Relaxed structures: F-43m ZnTe(110) on C2/c LiTa3O8(110)

3 cells of ZnTe(110) on 2 of LiTa3O8(110), with [1-1-2] along [1-10]; the film is strained by −0.4% and −4.7% in the plane and +2.0% along its normal. The learned potential PET-MAD placed the film on the substrate, for up to three pairs of terminations. DFT then relaxed up to 6 Å on each side of the interface, with the rest of the substrate held and the rest of the film rigid, and the same atoms of each slab alone.

The interface (12 Li, 96 O, 36 Ta, 27 Te and 27 Zn atoms), relaxed in r2SCAN+rVV10:
198
Lattice="-0.0631 7.4212 0 -10.0539 0 0 0 0 56" pbc="T T F"
O -8.501 0.21 6.763
O -3.474 0.21 6.763
O -5.669 1.633 8.107
O -0.642 1.633 8.107
Ta -9.067 0.637 8.328
Ta -4.04 0.637 8.328
O -8.232 2.465 8.753
O -3.205 2.465 8.753
O -10.102 6.377 8.85
O -5.076 6.377 8.85
Li -9.19 4.193 9.011
Li -4.163 4.193 9.011
O -7.433 0.104 9.538
O -2.407 0.104 9.538
O -6.043 4.068 9.547
O -1.016 4.068 9.547
Ta -6.592 2.24 9.651
Ta -1.565 2.24 9.651
Ta -6.508 5.955 9.999
Ta -1.481 5.955 9.999
O -9.996 1.329 10.621
O -4.969 1.329 10.621
O -8.241 5.09 10.567
O -3.214 5.09 10.567
O -7.434 2.249 11.446
O -2.407 2.249 11.446
O -5.665 6.093 11.645
O -0.639 6.093 11.645
Ta -9.009 1.495 12.242
Ta -3.982 1.495 12.242
O -9.764 3.396 12.432
O -4.737 3.396 12.432
Ta -8.998 5.082 12.371
Ta -3.971 5.082 12.371
O -8.175 7.146 12.466
O -3.149 7.146 12.466
O -5.583 0.894 13.245
O -0.556 0.894 13.245
O -7.412 4.855 13.316
O -2.385 4.855 13.316
Li -6.473 3.031 13.575
Li -1.446 3.031 13.575
Ta -6.518 6.64 13.61
Ta -1.492 6.64 13.61
O -9.926 5.745 14.043
O -4.899 5.745 14.043
O -8.223 1.994 14.139
O -3.196 1.994 14.139
O -7.236 6.895 15.317
O -2.209 6.895 15.317
O -5.534 3.144 15.413
O -0.507 3.144 15.413
Ta -8.941 2.248 15.846
Ta -3.914 2.248 15.846
Li -8.986 5.857 15.881
Li -3.96 5.857 15.881
O -8.047 4.034 16.139
O -3.02 4.034 16.139
O -9.813 0.573 16.211
O -4.786 0.573 16.211
O -7.272 1.715 16.945
O -2.245 1.715 16.945
O -5.71 5.513 17.011
O -0.683 5.513 17.011
Ta -6.428 3.79 17.103
Ta -1.401 3.79 17.103
Ta -6.473 7.387 17.129
Ta -1.446 7.387 17.129
O -9.786 2.819 17.847
O -4.759 2.819 17.847
O -8.096 6.609 17.908
O -3.069 6.609 17.908
O -7.3 3.768 18.818
O -2.273 3.768 18.818
O -5.548 0.136 18.879
O -0.521 0.136 18.879
Ta -8.923 2.99 19.597
Ta -3.896 2.99 19.597
Ta -8.969 6.587 19.623
Ta -3.942 6.587 19.623
O -9.686 4.864 19.716
O -4.66 4.864 19.716
O -8.061 1.241 19.781
O -3.034 1.241 19.781
O -5.52 2.383 20.516
O -0.493 2.383 20.516
O -7.349 6.343 20.587
O -2.322 6.343 20.587
Li -6.41 4.519 20.845
Li -1.383 4.519 20.845
Ta -6.392 0.707 20.881
Ta -1.365 0.707 20.881
O -9.863 7.233 21.313
O -4.836 7.233 21.313
O -8.16 3.482 21.41
O -3.133 3.482 21.41
O -7.11 0.962 22.587
O -2.083 0.962 22.587
O -5.471 4.632 22.684
O -0.444 4.632 22.684
Ta -8.878 3.737 23.116
Ta -3.851 3.737 23.116
Li -8.923 7.346 23.151
Li -3.896 7.346 23.151
O -7.984 5.522 23.41
O -2.957 5.522 23.41
O -9.75 2.061 23.481
O -4.723 2.061 23.481
O -7.216 3.212 24.244
O -2.185 3.232 24.265
Ta -1.361 5.304 24.349
O -5.652 6.964 24.316
O -0.593 6.992 24.285
Ta -6.338 1.436 24.447
Ta -6.413 5.263 24.391
Ta -1.287 1.464 24.471
O -9.739 4.281 25.11
O -4.666 4.296 25.076
O -2.903 0.713 25.216
O -7.918 0.693 25.277
O -5.371 1.642 26.097
O -0.326 1.623 26.114
O -2.09 5.325 26.148
O -7.222 5.241 26.154
Ta -3.781 4.438 26.706
Ta -8.974 4.403 26.797
Ta -3.728 0.688 26.981
Ta -8.761 0.683 27.057
O -4.362 6.314 27.134
O -7.95 2.821 27.178
O -2.83 2.848 27.192
O -9.388 6.279 27.24
O -5.295 3.997 27.72
O -2.08 0.45 27.865
Li -6.192 6.108 27.864
O -7.123 0.513 27.961
O -0.341 3.917 27.958
Li -1.166 6.122 28.117
Ta -6.223 2.345 28.263
O -4.6 1.386 28.536
Ta -1.297 2.199 28.475
O -9.725 1.227 28.628
O -6.629 3.118 29.78
O -2.142 2.171 30.022
Te -2.348 5.848 31.004
Te -5.665 0.505 31.435
Zn -3.071 0.933 31.426
Te -9.258 3.178 31.446
Zn -6.729 2.84 31.801
Zn -10.065 5.502 32.018
Zn -3.081 4.632 33.38
Te -5.676 4.426 33.591
Zn -9.865 2.113 33.718
Te -2.38 2.1 33.658
Zn -6.423 6.922 33.682
Te -9.039 7.057 33.746
Te -2.39 5.746 35.736
Zn -3.088 0.829 35.841
Zn -6.4 3.285 35.831
Te -5.668 0.779 35.855
Te -9.003 3.306 35.868
Zn -9.858 5.773 35.873
Te -2.322 2.049 38.028
Zn -9.794 2.067 38.028
Te -5.694 4.523 38.028
Zn -3.113 4.541 38.028
Te -9.066 6.997 38.028
Zn -6.485 7.015 38.028
Te -5.663 0.813 40.222
Zn -3.081 0.83 40.222
Te -9.035 3.286 40.222
Zn -6.454 3.304 40.222
Zn -9.826 5.778 40.222
Te -2.353 5.76 40.222
Te -2.322 2.049 42.416
Zn -9.794 2.067 42.416
Te -5.694 4.523 42.416
Zn -3.113 4.541 42.416
Te -9.066 6.997 42.416
Zn -6.485 7.015 42.416
Te -5.677 0.795 44.631
Zn -3.088 0.819 44.574
Te -9.049 3.269 44.631
Zn -6.46 3.292 44.574
Te -2.368 5.743 44.631
Zn -9.833 5.766 44.574
Te -2.325 2.057 46.757
Te -5.698 4.531 46.757
Te -9.07 7.005 46.757
Zn -9.786 2.093 46.897
Zn -3.104 4.567 46.897
Zn -6.477 7.04 46.897
Zn -3.354 0.427 48.452
Zn -6.726 2.901 48.452
Zn -0.045 5.375 48.452
Te -5.773 0.66 49.214
Te -9.145 3.134 49.214
Te -2.463 5.608 49.214

The strained slab of F-43m ZnTe(110) alone (27 Te and 27 Zn atoms), relaxed in r2SCAN+rVV10:
54
Lattice="-0.0631 7.4212 0 -10.0539 0 0 0 0 32" pbc="T T F"
Te -5.737 0.678 7.007
Te -9.111 3.152 7.006
Te -2.431 5.624 7.008
Zn -3.321 0.444 7.778
Zn -6.693 2.917 7.775
Zn -10.066 5.393 7.776
Zn -9.753 2.11 9.326
Zn -3.073 4.583 9.328
Zn -6.444 7.059 9.326
Te -2.294 2.073 9.473
Te -5.668 4.548 9.471
Te -9.039 7.021 9.471
Te -5.644 0.814 11.593
Te -9.016 3.286 11.593
Te -2.334 5.762 11.592
Zn -3.056 0.835 11.652
Zn -6.428 3.309 11.651
Zn -9.799 5.783 11.651
Zn -9.76 2.087 13.808
Te -2.288 2.07 13.808
Te -5.66 4.543 13.808
Zn -3.079 4.561 13.808
Te -9.032 7.017 13.808
Zn -6.451 7.035 13.808
Te -5.628 0.833 16.002
Zn -3.047 0.851 16.002
Te -9.001 3.307 16.002
Zn -6.42 3.324 16.002
Zn -9.792 5.798 16.002
Te -2.319 5.78 16.002
Zn -9.76 2.087 18.196
Te -2.288 2.07 18.196
Te -5.66 4.543 18.196
Zn -3.079 4.561 18.196
Te -9.032 7.017 18.196
Zn -6.451 7.035 18.196
Te -5.643 0.816 20.411
Zn -3.054 0.839 20.354
Te -9.015 3.289 20.411
Zn -6.426 3.312 20.354
Zn -9.799 5.786 20.354
Te -2.334 5.763 20.411
Te -2.291 2.078 22.536
Te -5.664 4.551 22.536
Te -9.036 7.025 22.536
Zn -9.752 2.113 22.677
Zn -3.07 4.587 22.677
Zn -6.443 7.061 22.677
Zn -3.32 0.448 24.231
Zn -6.692 2.921 24.231
Zn -10.065 5.395 24.231
Te -5.738 0.681 24.994
Te -9.111 3.154 24.994
Te -2.429 5.628 24.994

The interface (12 Li, 96 O, 36 Ta, 27 Te and 27 Zn atoms), relaxed in r2SCAN+rVV10:
198
Lattice="-0.0631 7.4212 0 -10.0539 0 0 0 0 56" pbc="T T F"
O -8.363 0.329 6.543
O -3.336 0.329 6.543
Li -7.024 1.61 6.638
Li -1.997 1.61 6.638
O -5.622 1.613 7.831
O -0.595 1.613 7.831
Ta -9.055 0.579 8.154
Ta -4.028 0.579 8.154
O -8.077 2.326 8.389
O -3.05 2.326 8.389
O -5.126 6.402 8.562
O -0.1 6.402 8.562
O -7.442 0.042 9.325
O -2.415 0.042 9.325
O -6.084 4.04 9.335
O -1.057 4.04 9.335
Ta -6.554 2.246 9.483
Ta -1.527 2.246 9.483
Ta -6.498 5.883 9.768
Ta -1.471 5.883 9.768
O -9.946 1.31 10.339
O -4.919 1.31 10.339
O -8.212 5.128 10.43
O -3.185 5.128 10.43
O -7.435 2.244 11.204
O -2.408 2.244 11.204
O -5.657 6.093 11.417
O -0.63 6.093 11.417
Ta -9.02 1.482 12.036
Ta -3.993 1.482 12.036
Ta -9.005 5.064 12.143
Ta -3.978 5.064 12.143
O -9.771 3.367 12.208
O -4.745 3.367 12.208
O -8.18 7.171 12.274
O -3.153 7.171 12.274
O -5.583 0.894 13.024
O -0.556 0.894 13.024
O -7.412 4.855 13.096
O -2.385 4.855 13.096
Li -6.473 3.031 13.354
Li -1.446 3.031 13.354
Ta -6.518 6.64 13.389
Ta -1.492 6.64 13.389
O -9.926 5.745 13.822
O -4.899 5.745 13.822
O -8.223 1.994 13.918
O -3.196 1.994 13.918
O -7.236 6.895 15.096
O -2.209 6.895 15.096
O -5.534 3.144 15.192
O -0.507 3.144 15.192
Ta -8.941 2.248 15.625
Ta -3.914 2.248 15.625
Li -8.986 5.857 15.66
Li -3.96 5.857 15.66
O -8.047 4.034 15.918
O -3.02 4.034 15.918
O -9.813 0.573 15.99
O -4.786 0.573 15.99
O -7.272 1.715 16.724
O -2.245 1.715 16.724
O -5.71 5.513 16.79
O -0.683 5.513 16.79
Ta -6.428 3.79 16.882
Ta -1.401 3.79 16.882
Ta -6.473 7.387 16.908
Ta -1.446 7.387 16.908
O -9.786 2.819 17.626
O -4.759 2.819 17.626
O -8.096 6.609 17.687
O -3.069 6.609 17.687
O -7.3 3.768 18.597
O -2.273 3.768 18.597
O -5.548 0.136 18.658
O -0.521 0.136 18.658
Ta -8.923 2.99 19.376
Ta -3.896 2.99 19.376
Ta -8.969 6.587 19.402
Ta -3.942 6.587 19.402
O -9.686 4.864 19.495
O -4.66 4.864 19.495
O -8.061 1.241 19.56
O -3.034 1.241 19.56
O -5.52 2.383 20.295
O -0.493 2.383 20.295
O -7.349 6.343 20.366
O -2.322 6.343 20.366
Li -6.41 4.519 20.624
Li -1.383 4.519 20.624
Ta -6.392 0.707 20.66
Ta -1.365 0.707 20.66
O -9.863 7.233 21.092
O -4.836 7.233 21.092
O -8.16 3.482 21.189
O -3.133 3.482 21.189
O -7.11 0.962 22.366
O -2.083 0.962 22.366
O -5.471 4.632 22.463
O -0.444 4.632 22.463
Ta -8.878 3.737 22.895
Ta -3.851 3.737 22.895
Li -8.923 7.346 22.931
Li -3.896 7.346 22.931
O -7.984 5.522 23.189
O -2.957 5.522 23.189
O -9.75 2.061 23.26
O -4.723 2.061 23.26
O -7.209 3.21 24.011
O -2.185 3.201 23.996
Ta -6.386 5.308 24.133
O -5.619 7.01 24.08
O -0.616 6.994 24.093
Ta -6.315 1.466 24.245
Ta -1.299 1.451 24.219
Ta -1.378 5.284 24.161
O -9.722 4.286 24.874
O -4.712 4.288 24.885
O -7.92 0.724 25.041
O -2.889 0.722 25.087
O -0.379 1.666 25.921
O -2.204 5.226 25.855
O -7.15 5.266 25.864
O -5.426 1.644 25.97
Ta -8.856 4.516 26.502
Ta -3.926 4.5 26.558
Ta -8.805 0.723 26.762
Ta -3.754 0.72 26.812
O -7.888 2.891 26.948
O -2.911 2.906 26.932
O -9.344 6.354 26.88
O -4.309 6.344 26.979
O -5.323 3.92 27.737
O -0.183 4.011 27.686
O -7.257 0.573 27.837
O -2.237 0.657 27.892
Ta -1.223 2.421 28.044
Ta -6.322 2.3 28.141
O -9.708 1.351 28.411
O -4.709 1.343 28.473
O -1.892 2.798 29.624
Li -8.357 0.929 29.69
Li -3.22 1.418 29.663
O -7.095 2.466 29.791
Te -7.817 5.634 31.425
Te -1.08 0.449 31.618
Zn -6.9 3.186 31.655
Te -4.33 3.188 31.701
Zn -0.167 5.612 32.278
Zn -3.454 0.92 32.492
Te -7.799 1.796 33.778
Zn -7.188 6.67 33.759
Zn -0.325 1.595 33.861
Zn -3.721 4.185 33.992
Te -1.135 4.092 34.061
Te -4.586 6.653 34.052
Te -1.102 0.473 36.118
Zn -7.125 2.936 36.072
Te -7.834 5.471 36.065
Zn -3.694 0.493 36.184
Te -4.525 2.96 36.157
Zn -0.353 5.414 36.178
Te -7.834 1.718 38.322
Zn -0.361 1.7 38.322
Zn -3.733 4.173 38.322
Te -1.152 4.191 38.322
Zn -7.106 6.647 38.322
Te -4.525 6.665 38.322
Zn -3.702 0.463 40.516
Te -1.121 0.481 40.517
Zn -7.074 2.936 40.516
Te -4.493 2.954 40.517
Te -7.865 5.428 40.517
Zn -0.393 5.41 40.516
Te -7.834 1.718 42.711
Zn -0.361 1.7 42.71
Zn -3.733 4.173 42.71
Te -1.152 4.191 42.711
Zn -7.106 6.647 42.71
Te -4.525 6.665 42.711
Zn -3.695 0.475 44.868
Te -1.106 0.498 44.925
Zn -7.067 2.948 44.868
Te -4.478 2.972 44.925
Te -7.851 5.445 44.925
Zn -0.386 5.422 44.868
Te -7.83 1.71 47.051
Te -1.149 4.183 47.051
Te -4.521 6.657 47.051
Zn -0.37 1.674 47.191
Zn -3.742 4.148 47.191
Zn -7.114 6.621 47.191
Zn -3.429 0.866 48.746
Zn -6.801 3.34 48.746
Zn -0.12 5.814 48.746
Te -1.011 0.633 49.508
Te -4.383 3.107 49.508
Te -7.755 5.58 49.508
